Relaxed structures from a DFT study of Nb on Ir's site at the 1/2⟨110⟩ edge dislocation in Ir (Fm-3m)

They can include metastable forms and reference structures, such as a clean host or a free molecule. Learned potentials proposed many of the starting structures, and made any amorphous part.

The defect in the dipole's cell (Ir743Nb), relaxed in PBEsol with the first 506 atoms held:
744
Lattice="42.242 0 0 0.0701 26.5451 2.3458 0 0 9.383" pbc="T T T"
Ir 19.674 1.133 0.743
Ir 2.668 1.22 0.73
Ir 16.853 1.278 0.72
Ir 5.489 1.352 0.706
Ir 8.315 1.439 0.677
Ir 11.181 1.449 0.669
Ir 14.026 1.4 0.69
Ir 28.224 7.383 0.734
Ir 30.926 7.353 0.733
Ir 33.63 7.372 0.733
Ir 36.332 7.435 0.734
Ir 25.526 7.457 0.736
Ir 39.026 7.532 0.736
Ir 22.84 7.565 0.741
Ir 41.702 7.654 0.747
Ir 42.103 1.085 0.75
Ir 20.177 7.7 0.76
Ir 2.107 7.796 0.775
Ir 17.555 7.863 0.803
Ir 4.707 7.96 0.83
Ir 7.276 8.044 0.896
Ir 9.841 8.022 0.949
Ir 12.414 8.031 0.931
Ir 14.977 8.009 0.867
Ir 6.8 3.602 1.431
Ir 9.733 3.622 1.377
Ir 12.665 3.618 1.392
Ir 23.969 3.109 1.533
Ir 37.836 3.08 1.538
Ir 21.181 3.238 1.515
Ir 40.616 3.198 1.523
Ir 1.162 3.329 1.503
Ir 18.383 3.382 1.49
Ir 3.962 3.468 1.474
Ir 15.565 3.534 1.456
Ir 26.924 9.634 1.507
Ir 29.598 9.582 1.502
Ir 32.273 9.576 1.502
Ir 34.949 9.616 1.505
Ir 24.257 9.728 1.515
Ir 37.622 9.698 1.511
Ir 40.283 9.813 1.522
Ir 0.686 9.95 1.541
Ir 21.604 9.854 1.529
Ir 18.97 10.005 1.554
Ir 3.313 10.1 1.57
Ir 5.931 10.223 1.606
Ir 13.737 10.248 1.623
Ir 16.351 10.158 1.589
Ir 8.541 10.271 1.633
Ir 11.137 10.272 1.638
Ir 0.492 16.664 1.564
Ir 19.172 16.71 1.567
Ir 3.149 16.787 1.577
Ir 16.514 16.827 1.579
Ir 5.818 16.881 1.584
Ir 8.494 16.936 1.588
Ir 11.169 16.945 1.59
Ir 13.844 16.908 1.586
Ir 8.284 5.759 2.011
Ir 11.192 5.761 1.983
Ir 14.15 5.728 2.069
Ir 17.116 5.632 2.23
Ir 5.264 5.703 2.182
Ir 30.916 5.138 2.314
Ir 25.435 5.249 2.306
Ir 28.178 5.171 2.312
Ir 33.652 5.159 2.313
Ir 36.393 5.227 2.308
Ir 39.138 5.327 2.3
Ir 22.684 5.359 2.296
Ir 41.892 5.447 2.288
Ir 19.923 5.49 2.277
Ir 2.424 5.579 2.26
Ir 22.99 12.017 2.301
Ir 38.904 11.98 2.296
Ir 41.544 12.115 2.315
Ir 20.355 12.164 2.323
Ir 1.937 12.261 2.339
Ir 21.048 25.434 2.341
Ir 40.864 25.39 2.347
Ir 1.424 25.523 2.329
Ir 4.221 25.648 2.309
Ir 18.241 25.573 2.321
Ir 7.017 25.749 2.291
Ir 15.44 25.696 2.301
Ir 9.823 25.798 2.282
Ir 12.638 25.779 2.285
Ir 17.726 12.317 2.352
Ir 4.569 12.395 2.368
Ir 15.094 12.433 2.383
Ir 7.204 12.476 2.398
Ir 9.835 12.503 2.415
Ir 12.462 12.49 2.409
Ir 1.739 18.95 2.353
Ir 17.926 18.993 2.353
Ir 4.428 19.056 2.357
Ir 7.128 19.131 2.358
Ir 15.235 19.091 2.356
Ir 9.832 19.166 2.358
Ir 12.534 19.152 2.358
Ir 6.901 1.404 3.036
Ir 12.611 1.437 3.022
Ir 9.741 1.451 3.015
Ir 40.702 1.019 3.105
Ir 21.08 1.062 3.099
Ir 1.263 1.153 3.086
Ir 18.266 1.205 3.077
Ir 4.078 1.289 3.065
Ir 15.44 1.345 3.052
Ir 26.874 7.415 3.08
Ir 29.575 7.362 3.079
Ir 32.278 7.357 3.079
Ir 34.981 7.399 3.079
Ir 24.181 7.507 3.083
Ir 37.68 7.48 3.08
Ir 21.505 7.63 3.094
Ir 40.367 7.59 3.086
Ir 0.788 7.722 3.104
Ir 18.86 7.777 3.123
Ir 3.413 7.877 3.145
Ir 21.742 14.33 3.109
Ir 40.161 14.284 3.102
Ir 0.554 14.429 3.126
Ir 19.109 14.479 3.132
Ir 3.196 14.561 3.144
Ir 16.465 14.604 3.149
Ir 0.226 21.094 3.146
Ir 19.435 21.139 3.143
Ir 2.979 21.211 3.135
Ir 5.723 21.307 3.128
Ir 13.938 21.339 3.125
Ir 16.682 21.254 3.132
Ir 8.463 21.368 3.123
Ir 11.2 21.38 3.123
Ir 16.264 7.949 3.179
Ir 5.994 8.019 3.209
Ir 13.695 8.034 3.247
Ir 5.849 14.661 3.157
Ir 8.505 14.715 3.168
Ir 11.159 14.723 3.171
Ir 13.813 14.687 3.163
Ir 8.557 8.041 3.273
Ir 11.129 8.018 3.297
Ir 8.262 3.624 3.741
Ir 11.193 3.619 3.722
Ir 19.783 3.308 3.849
Ir 2.56 3.398 3.836
Ir 5.374 3.54 3.803
Ir 16.979 3.456 3.82
Ir 14.134 3.597 3.773
Ir 28.261 9.602 3.85
Ir 30.936 9.573 3.847
Ir 33.611 9.59 3.849
Ir 39.225 3.137 3.877
Ir 22.576 3.172 3.871
Ir 42.009 3.262 3.859
Ir 25.59 9.676 3.856
Ir 36.286 9.652 3.853
Ir 22.928 9.787 3.867
Ir 38.954 9.752 3.861
Ir 20.285 9.927 3.886
Ir 41.608 9.879 3.876
Ir 2.001 10.024 3.9
Ir 17.659 10.085 3.916
Ir 4.623 10.17 3.934
Ir 20.495 16.641 3.904
Ir 41.413 16.594 3.9
Ir 1.818 16.728 3.917
Ir 4.482 16.838 3.927
Ir 17.845 16.773 3.92
Ir 7.156 16.914 3.933
Ir 9.832 16.946 3.935
Ir 12.507 16.933 3.934
Ir 15.18 16.873 3.929
Ir 1.507 23.342 3.911
Ir 18.154 23.39 3.906
Ir 4.286 23.459 3.897
Ir 7.058 23.548 3.886
Ir 15.374 23.501 3.892
Ir 9.83 23.593 3.882
Ir 12.601 23.575 3.884
Ir 15.043 10.213 3.953
Ir 7.238 10.257 3.968
Ir 9.84 10.274 3.984
Ir 12.435 10.265 3.979
Ir 9.744 5.763 4.33
Ir 6.777 5.737 4.43
Ir 12.648 5.752 4.35
Ir 15.676 5.691 4.517
Ir 24.061 5.301 4.647
Ir 37.765 5.274 4.65
Ir 21.305 5.423 4.634
Ir 40.514 5.385 4.641
Ir 1.031 5.513 4.623
Ir 3.833 5.646 4.58
Ir 18.526 5.561 4.604
Ir 37.58 11.921 4.634
Ir 24.311 11.953 4.638
Ir 5.619 25.703 4.646
Ir 14.04 25.745 4.637
Ir 8.418 25.781 4.63
Ir 11.232 25.798 4.628
Ir 29.547 5.148 4.66
Ir 32.284 5.142 4.66
Ir 26.807 5.205 4.655
Ir 35.022 5.188 4.657
Ir 40.225 12.045 4.651
Ir 21.671 12.089 4.657
Ir 0.62 12.187 4.672
Ir 19.04 12.241 4.683
Ir 3.253 12.332 4.699
Ir 5.886 12.443 4.729
Ir 16.41 12.382 4.713
Ir 13.778 12.468 4.744
Ir 0.401 18.888 4.692
Ir 19.265 18.933 4.693
Ir 3.081 19.006 4.701
Ir 16.582 19.046 4.701
Ir 5.777 19.098 4.703
Ir 13.885 19.127 4.703
Ir 8.48 19.154 4.704
Ir 11.183 19.165 4.704
Ir 19.644 25.504 4.677
Ir 42.266 25.457 4.684
Ir 2.823 25.587 4.665
Ir 16.84 25.638 4.656
Ir 8.52 12.495 4.755
Ir 11.148 12.501 4.761
Ir 19.675 1.132 5.434
Ir 42.103 1.085 5.442
Ir 2.668 1.22 5.422
Ir 16.853 1.279 5.411
Ir 5.489 1.353 5.398
Ir 8.315 1.439 5.369
Ir 11.181 1.449 5.36
Ir 14.027 1.4 5.381
Ir 28.224 7.383 5.425
Ir 30.926 7.353 5.424
Ir 33.63 7.372 5.425
Ir 36.332 7.435 5.425
Ir 25.526 7.457 5.427
Ir 39.026 7.532 5.428
Ir 22.84 7.565 5.433
Ir 41.702 7.653 5.439
Ir 20.177 7.7 5.451
Ir 2.107 7.796 5.467
Ir 17.555 7.863 5.494
Ir 4.706 7.96 5.521
Ir 20.427 14.406 5.467
Ir 41.478 14.357 5.46
Ir 1.874 14.498 5.481
Ir 17.789 14.546 5.487
Ir 4.521 14.617 5.497
Ir 7.177 14.694 5.509
Ir 9.832 14.725 5.517
Ir 12.485 14.711 5.514
Ir 15.139 14.652 5.502
Ir 1.604 21.155 5.486
Ir 18.057 21.2 5.483
Ir 4.352 21.263 5.477
Ir 7.094 21.343 5.471
Ir 15.309 21.3 5.474
Ir 9.832 21.38 5.468
Ir 12.568 21.366 5.469
Ir 7.276 8.044 5.588
Ir 9.841 8.022 5.641
Ir 12.414 8.031 5.622
Ir 14.977 8.009 5.559
Ir 15.564 3.534 6.148
Ir 6.8 3.602 6.122
Ir 9.733 3.622 6.068
Ir 12.665 3.618 6.084
Ir 23.969 3.109 6.225
Ir 37.836 3.08 6.229
Ir 21.181 3.238 6.207
Ir 40.616 3.198 6.214
Ir 1.162 3.329 6.194
Ir 18.384 3.381 6.181
Ir 3.962 3.468 6.166
Ir 26.924 9.634 6.198
Ir 29.598 9.582 6.194
Ir 32.273 9.576 6.193
Ir 34.949 9.616 6.197
Ir 24.257 9.728 6.206
Ir 37.622 9.698 6.203
Ir 40.283 9.813 6.213
Ir 0.686 9.95 6.232
Ir 21.604 9.854 6.221
Ir 18.97 10.005 6.245
Ir 2.897 23.403 6.249
Ir 16.763 23.449 6.244
Ir 5.673 23.508 6.236
Ir 13.988 23.544 6.232
Ir 8.444 23.577 6.229
Ir 11.215 23.592 6.228
Ir 3.313 10.1 6.262
Ir 5.931 10.223 6.298
Ir 13.737 10.248 6.314
Ir 16.351 10.158 6.28
Ir 8.541 10.271 6.324
Ir 11.137 10.272 6.33
Ir 0.492 16.664 6.256
Ir 19.172 16.71 6.259
Ir 3.149 16.787 6.269
Ir 16.514 16.827 6.271
Ir 5.818 16.881 6.276
Ir 8.494 16.936 6.28
Ir 11.169 16.945 6.281
Ir 13.844 16.908 6.277
Ir 0.115 23.28 6.266
Ir 19.548 23.326 6.261
Ir 8.284 5.759 6.702
Ir 11.192 5.761 6.675
Ir 14.15 5.728 6.76
Ir 17.116 5.632 6.922
Ir 5.264 5.703 6.873
Ir 30.916 5.138 7.006
Ir 25.435 5.249 6.998
Ir 28.178 5.17 7.004
Ir 33.652 5.159 7.005
Ir 36.393 5.227 7
Ir 39.138 5.327 6.992
Ir 22.684 5.359 6.987
Ir 41.892 5.447 6.98
Ir 19.923 5.49 6.968
Ir 2.424 5.579 6.952
Ir 22.99 12.017 6.993
Ir 38.904 11.98 6.988
Ir 41.544 12.115 7.006
Ir 20.355 12.164 7.015
Ir 1.936 12.261 7.031
Ir 17.726 12.317 7.043
Ir 1.739 18.95 7.044
Ir 17.926 18.993 7.044
Ir 4.428 19.056 7.048
Ir 7.128 19.131 7.049
Ir 15.235 19.091 7.048
Ir 9.832 19.166 7.05
Ir 12.534 19.152 7.049
Ir 21.048 25.434 7.033
Ir 40.864 25.39 7.039
Ir 1.424 25.523 7.02
Ir 4.221 25.648 7.001
Ir 18.241 25.573 7.013
Ir 7.017 25.749 6.983
Ir 15.441 25.696 6.992
Ir 9.823 25.798 6.973
Ir 12.638 25.779 6.977
Ir 4.569 12.395 7.059
Ir 15.094 12.433 7.075
Ir 7.204 12.476 7.089
Ir 9.835 12.503 7.106
Ir 12.462 12.49 7.101
Ir 15.44 1.345 7.743
Ir 6.901 1.405 7.728
Ir 12.611 1.437 7.714
Ir 9.741 1.451 7.706
Ir 40.702 1.019 7.797
Ir 21.08 1.062 7.791
Ir 1.264 1.153 7.778
Ir 18.266 1.205 7.769
Ir 4.078 1.289 7.756
Ir 26.874 7.415 7.772
Ir 29.575 7.362 7.77
Ir 32.278 7.357 7.77
Ir 34.981 7.399 7.771
Ir 24.181 7.507 7.775
Ir 37.68 7.48 7.772
Ir 21.505 7.63 7.786
Ir 40.367 7.59 7.777
Ir 0.788 7.722 7.796
Ir 18.86 7.777 7.815
Ir 3.413 7.877 7.837
Ir 21.742 14.33 7.801
Ir 40.161 14.284 7.794
Ir 0.554 14.429 7.817
Ir 19.109 14.479 7.824
Ir 3.196 14.561 7.835
Ir 16.465 14.604 7.841
Ir 5.849 14.661 7.849
Ir 0.226 21.094 7.838
Ir 19.435 21.139 7.835
Ir 2.979 21.211 7.827
Ir 5.723 21.307 7.819
Ir 13.938 21.339 7.817
Ir 16.682 21.254 7.824
Ir 8.463 21.368 7.815
Ir 11.2 21.38 7.814
Ir 16.264 7.949 7.87
Ir 5.994 8.019 7.9
Ir 13.695 8.034 7.938
Ir 8.505 14.715 7.86
Ir 11.159 14.723 7.863
Ir 13.813 14.687 7.855
Ir 8.558 8.041 7.964
Ir 11.129 8.018 7.988
Ir 8.262 3.625 8.433
Ir 11.194 3.619 8.413
Ir 19.783 3.308 8.541
Ir 2.56 3.398 8.527
Ir 5.374 3.54 8.494
Ir 16.979 3.456 8.511
Ir 14.134 3.597 8.465
Ir 28.261 9.602 8.542
Ir 30.935 9.573 8.539
Ir 33.611 9.59 8.54
Ir 25.59 9.676 8.547
Ir 36.286 9.652 8.545
Ir 39.225 3.137 8.568
Ir 22.576 3.172 8.562
Ir 42.009 3.262 8.551
Ir 22.928 9.787 8.558
Ir 38.954 9.752 8.553
Ir 20.285 9.927 8.577
Ir 41.608 9.879 8.567
Ir 2.001 10.024 8.591
Ir 17.659 10.085 8.608
Ir 4.623 10.17 8.625
Ir 15.043 10.213 8.644
Ir 20.495 16.641 8.596
Ir 41.413 16.594 8.592
Ir 1.818 16.728 8.609
Ir 4.482 16.838 8.619
Ir 17.845 16.773 8.612
Ir 7.156 16.914 8.624
Ir 9.832 16.946 8.627
Ir 12.507 16.933 8.625
Ir 15.18 16.873 8.62
Ir 1.507 23.342 8.603
Ir 18.154 23.39 8.598
Ir 4.286 23.459 8.588
Ir 7.058 23.548 8.577
Ir 15.374 23.501 8.583
Ir 9.83 23.593 8.574
Ir 12.601 23.575 8.575
Ir 7.238 10.257 8.659
Ir 9.84 10.274 8.675
Ir 12.435 10.265 8.671
Ir 9.744 5.764 9.022
Ir 12.648 5.752 9.041
Ir 6.776 5.737 9.122
Ir 15.676 5.691 9.209
Ir 26.807 5.205 9.347
Ir 35.022 5.188 9.348
Ir 24.061 5.301 9.339
Ir 37.765 5.274 9.342
Ir 21.305 5.423 9.326
Ir 40.515 5.385 9.332
Ir 1.031 5.513 9.315
Ir 3.833 5.646 9.271
Ir 18.526 5.561 9.295
Ir 37.58 11.921 9.326
Ir 24.311 11.953 9.33
Ir 40.225 12.045 9.342
Ir 21.671 12.089 9.349
Ir 16.84 25.638 9.348
Ir 5.619 25.703 9.337
Ir 14.04 25.745 9.329
Ir 8.418 25.781 9.322
Ir 11.232 25.798 9.319
Ir 29.547 5.148 9.351
Ir 32.284 5.142 9.352
Ir 0.62 12.187 9.363
Ir 19.04 12.241 9.374
Ir 3.253 12.332 9.39
Ir 5.886 12.443 9.421
Ir 16.41 12.382 9.404
Ir 8.52 12.495 9.446
Ir 13.777 12.468 9.436
Ir 0.401 18.888 9.384
Ir 19.265 18.933 9.385
Ir 3.081 19.006 9.393
Ir 16.582 19.046 9.392
Ir 5.777 19.098 9.395
Ir 13.885 19.127 9.395
Ir 8.48 19.154 9.395
Ir 11.183 19.165 9.395
Ir 19.644 25.504 9.369
Ir 42.266 25.457 9.375
Ir 2.823 25.587 9.356
Ir 11.148 12.501 9.452
Ir 20.427 14.406 10.159
Ir 41.478 14.357 10.152
Ir 1.874 14.498 10.172
Ir 17.789 14.546 10.179
Ir 4.521 14.617 10.188
Ir 7.177 14.694 10.201
Ir 9.832 14.725 10.209
Ir 12.485 14.711 10.206
Ir 15.139 14.652 10.194
Ir 1.604 21.155 10.178
Ir 18.057 21.2 10.175
Ir 4.352 21.263 10.168
Ir 7.094 21.343 10.162
Ir 15.309 21.3 10.166
Ir 9.832 21.38 10.16
Ir 12.568 21.366 10.161
Ir 2.897 23.403 10.941
Ir 16.763 23.449 10.936
Ir 5.673 23.508 10.928
Ir 13.988 23.544 10.924
Ir 8.444 23.577 10.92
Ir 11.215 23.592 10.92
Ir 0.115 23.28 10.957
Ir 19.548 23.326 10.952
Ir 30.897 0.715 0.807
Ir 33.704 0.746 0.797
Ir 28.09 0.759 0.794
Ir 36.508 0.837 0.786
Ir 25.284 0.863 0.782
Ir 22.482 0.994 0.763
Ir 39.304 0.956 0.768
Ir 26.748 3.003 1.545
Ir 35.062 2.985 1.547
Ir 29.656 16.237 1.463
Ir 32.253 16.23 1.462
Ir 27.051 16.29 1.483
Ir 34.857 16.27 1.478
Ir 24.436 16.411 1.516
Ir 37.473 16.374 1.511
Ir 40.096 16.522 1.542
Ir 21.813 16.567 1.547
Ir 29.52 2.936 1.553
Ir 32.291 2.929 1.554
Ir 30.96 18.534 2.085
Ir 28.397 18.471 2.183
Ir 33.523 18.462 2.176
Ir 36.091 18.52 2.243
Ir 28.289 11.822 2.273
Ir 30.943 11.793 2.267
Ir 33.597 11.809 2.271
Ir 25.635 11.898 2.286
Ir 36.254 11.873 2.283
Ir 25.828 18.551 2.251
Ir 23.238 18.719 2.309
Ir 38.678 18.676 2.303
Ir 41.313 18.821 2.337
Ir 20.597 18.866 2.339
Ir 29.536 25.066 2.413
Ir 32.383 25.061 2.414
Ir 35.235 25.132 2.391
Ir 26.685 25.154 2.385
Ir 23.861 25.291 2.364
Ir 38.055 25.256 2.369
Ir 29.636 14.025 3.029
Ir 32.262 14.019 3.027
Ir 34.896 14.05 3.046
Ir 29.489 0.729 3.148
Ir 32.305 0.723 3.15
Ir 26.687 0.804 3.136
Ir 35.108 0.784 3.139
Ir 23.882 0.927 3.118
Ir 37.908 0.894 3.123
Ir 27.002 14.07 3.051
Ir 37.529 14.146 3.075
Ir 24.371 14.18 3.081
Ir 36.935 20.829 3.213
Ir 24.96 20.862 3.2
Ir 22.19 21.008 3.163
Ir 39.711 20.965 3.169
Ir 28.026 20.774 3.41
Ir 33.868 20.76 3.416
Nb 30.947 20.726 3.452
Ir 33.549 16.249 3.808
Ir 25.745 16.342 3.844
Ir 28.36 16.26 3.811
Ir 30.955 16.257 3.808
Ir 36.164 16.313 3.838
Ir 30.906 2.92 3.901
Ir 25.363 3.048 3.884
Ir 28.133 2.964 3.897
Ir 33.679 2.952 3.899
Ir 36.445 3.024 3.888
Ir 38.783 16.448 3.874
Ir 23.127 16.49 3.879
Ir 40.965 23.215 3.929
Ir 20.941 23.26 3.924
Ir 35.351 22.928 3.985
Ir 26.556 22.953 3.977
Ir 23.737 23.119 3.951
Ir 38.171 23.081 3.957
Ir 29.523 22.892 4.059
Ir 32.381 22.887 4.058
Ir 29.662 18.514 4.501
Ir 32.257 18.516 4.494
Ir 29.615 11.801 4.614
Ir 32.27 11.795 4.612
Ir 34.925 11.835 4.622
Ir 26.962 11.854 4.625
Ir 27.11 18.493 4.558
Ir 34.811 18.475 4.55
Ir 24.538 18.634 4.629
Ir 37.381 18.592 4.621
Ir 39.992 18.749 4.669
Ir 21.921 18.794 4.673
Ir 28.069 25.126 4.745
Ir 33.851 25.111 4.75
Ir 25.274 25.219 4.719
Ir 36.646 25.19 4.724
Ir 39.465 25.326 4.703
Ir 22.449 25.366 4.697
Ir 30.96 25.071 4.776
Ir 28.32 14.039 5.383
Ir 30.949 14.014 5.368
Ir 33.578 14.026 5.379
Ir 25.687 14.118 5.411
Ir 36.212 14.091 5.406
Ir 38.845 14.213 5.434
Ir 23.057 14.254 5.441
Ir 30.896 0.706 5.495
Ir 33.71 0.75 5.496
Ir 28.085 0.762 5.493
Ir 36.509 0.836 5.479
Ir 25.283 0.863 5.475
Ir 22.482 0.994 5.455
Ir 39.304 0.956 5.461
Ir 23.588 20.939 5.534
Ir 38.308 20.901 5.54
Ir 41.093 21.03 5.499
Ir 20.81 21.075 5.496
Ir 26.415 20.809 5.596
Ir 35.451 20.79 5.623
Ir 29.537 20.763 5.829
Ir 32.376 20.757 5.825
Ir 29.522 2.935 6.243
Ir 32.289 2.929 6.244
Ir 26.748 3.003 6.238
Ir 35.062 2.985 6.241
Ir 29.66 16.24 6.156
Ir 32.249 16.236 6.154
Ir 27.052 16.29 6.171
Ir 34.857 16.27 6.167
Ir 24.437 16.411 6.209
Ir 37.472 16.374 6.203
Ir 40.096 16.522 6.234
Ir 21.813 16.567 6.239
Ir 27.986 22.897 6.339
Ir 33.911 22.888 6.348
Ir 25.143 23.046 6.312
Ir 36.764 23.012 6.317
Ir 39.571 23.148 6.287
Ir 22.337 23.19 6.282
Ir 30.961 22.905 6.428
Ir 30.96 18.508 6.828
Ir 25.831 18.55 6.944
Ir 28.396 18.476 6.863
Ir 33.526 18.467 6.857
Ir 36.09 18.518 6.935
Ir 28.288 11.82 6.964
Ir 30.942 11.793 6.957
Ir 33.598 11.808 6.962
Ir 25.635 11.897 6.977
Ir 36.254 11.871 6.974
Ir 23.237 18.716 7
Ir 38.679 18.673 6.994
Ir 41.312 18.822 7.029
Ir 20.599 18.867 7.032
Ir 29.501 25.066 7.096
Ir 32.419 25.064 7.101
Ir 35.232 25.132 7.088
Ir 26.688 25.154 7.083
Ir 23.858 25.294 7.053
Ir 38.058 25.258 7.058
Ir 29.635 14.02 7.719
Ir 32.263 14.013 7.718
Ir 27.003 14.071 7.741
Ir 34.895 14.051 7.736
Ir 29.494 0.726 7.841
Ir 32.3 0.719 7.842
Ir 26.686 0.805 7.829
Ir 35.109 0.786 7.833
Ir 23.883 0.927 7.811
Ir 37.906 0.895 7.816
Ir 37.529 14.145 7.766
Ir 24.371 14.18 7.772
Ir 36.874 20.84 7.929
Ir 25.015 20.872 7.916
Ir 22.194 21.006 7.852
Ir 39.706 20.964 7.857
Ir 27.862 20.769 8.028
Ir 34.008 20.758 8.053
Ir 30.96 20.765 8.163
Ir 30.955 16.239 8.498
Ir 33.553 16.249 8.502
Ir 25.745 16.34 8.536
Ir 28.356 16.262 8.505
Ir 36.164 16.311 8.53
Ir 30.906 2.924 8.591
Ir 33.675 2.95 8.588
Ir 28.136 2.962 8.587
Ir 36.449 3.029 8.581
Ir 25.359 3.053 8.577
Ir 38.783 16.447 8.565
Ir 23.127 16.489 8.571
Ir 23.739 23.115 8.641
Ir 38.168 23.077 8.646
Ir 40.966 23.214 8.621
Ir 20.94 23.259 8.616
Ir 29.419 22.862 8.728
Ir 32.48 22.866 8.739
Ir 26.558 22.98 8.683
Ir 35.347 22.954 8.69
Ir 29.673 18.486 9.174
Ir 32.248 18.485 9.17
Ir 29.615 11.802 9.304
Ir 32.27 11.795 9.303
Ir 34.925 11.837 9.314
Ir 26.962 11.856 9.316
Ir 27.111 18.491 9.259
Ir 34.81 18.473 9.25
Ir 24.537 18.627 9.318
Ir 37.381 18.588 9.311
Ir 21.923 18.796 9.365
Ir 39.989 18.751 9.361
Ir 28.108 25.101 9.446
Ir 30.957 25.059 9.418
Ir 25.266 25.225 9.413
Ir 36.651 25.195 9.418
Ir 39.46 25.323 9.394
Ir 22.454 25.364 9.388
Ir 33.815 25.089 9.451
Ir 28.319 14.04 10.074
Ir 30.949 14.012 10.062
Ir 33.579 14.027 10.071
Ir 25.686 14.118 10.103
Ir 36.213 14.09 10.098
Ir 38.845 14.213 10.127
Ir 23.057 14.254 10.133
Ir 23.587 20.934 10.212
Ir 38.311 20.896 10.218
Ir 41.094 21.03 10.191
Ir 20.809 21.075 10.187
Ir 26.502 20.818 10.347
Ir 35.382 20.796 10.366
Ir 29.45 20.745 10.459
Ir 32.449 20.74 10.466
Ir 25.142 23.037 11.003
Ir 36.766 23.005 11.009
Ir 39.569 23.147 10.977
Ir 22.339 23.189 10.972
Ir 28.027 22.908 11.076
Ir 30.952 22.863 11.077
Ir 33.876 22.897 11.085
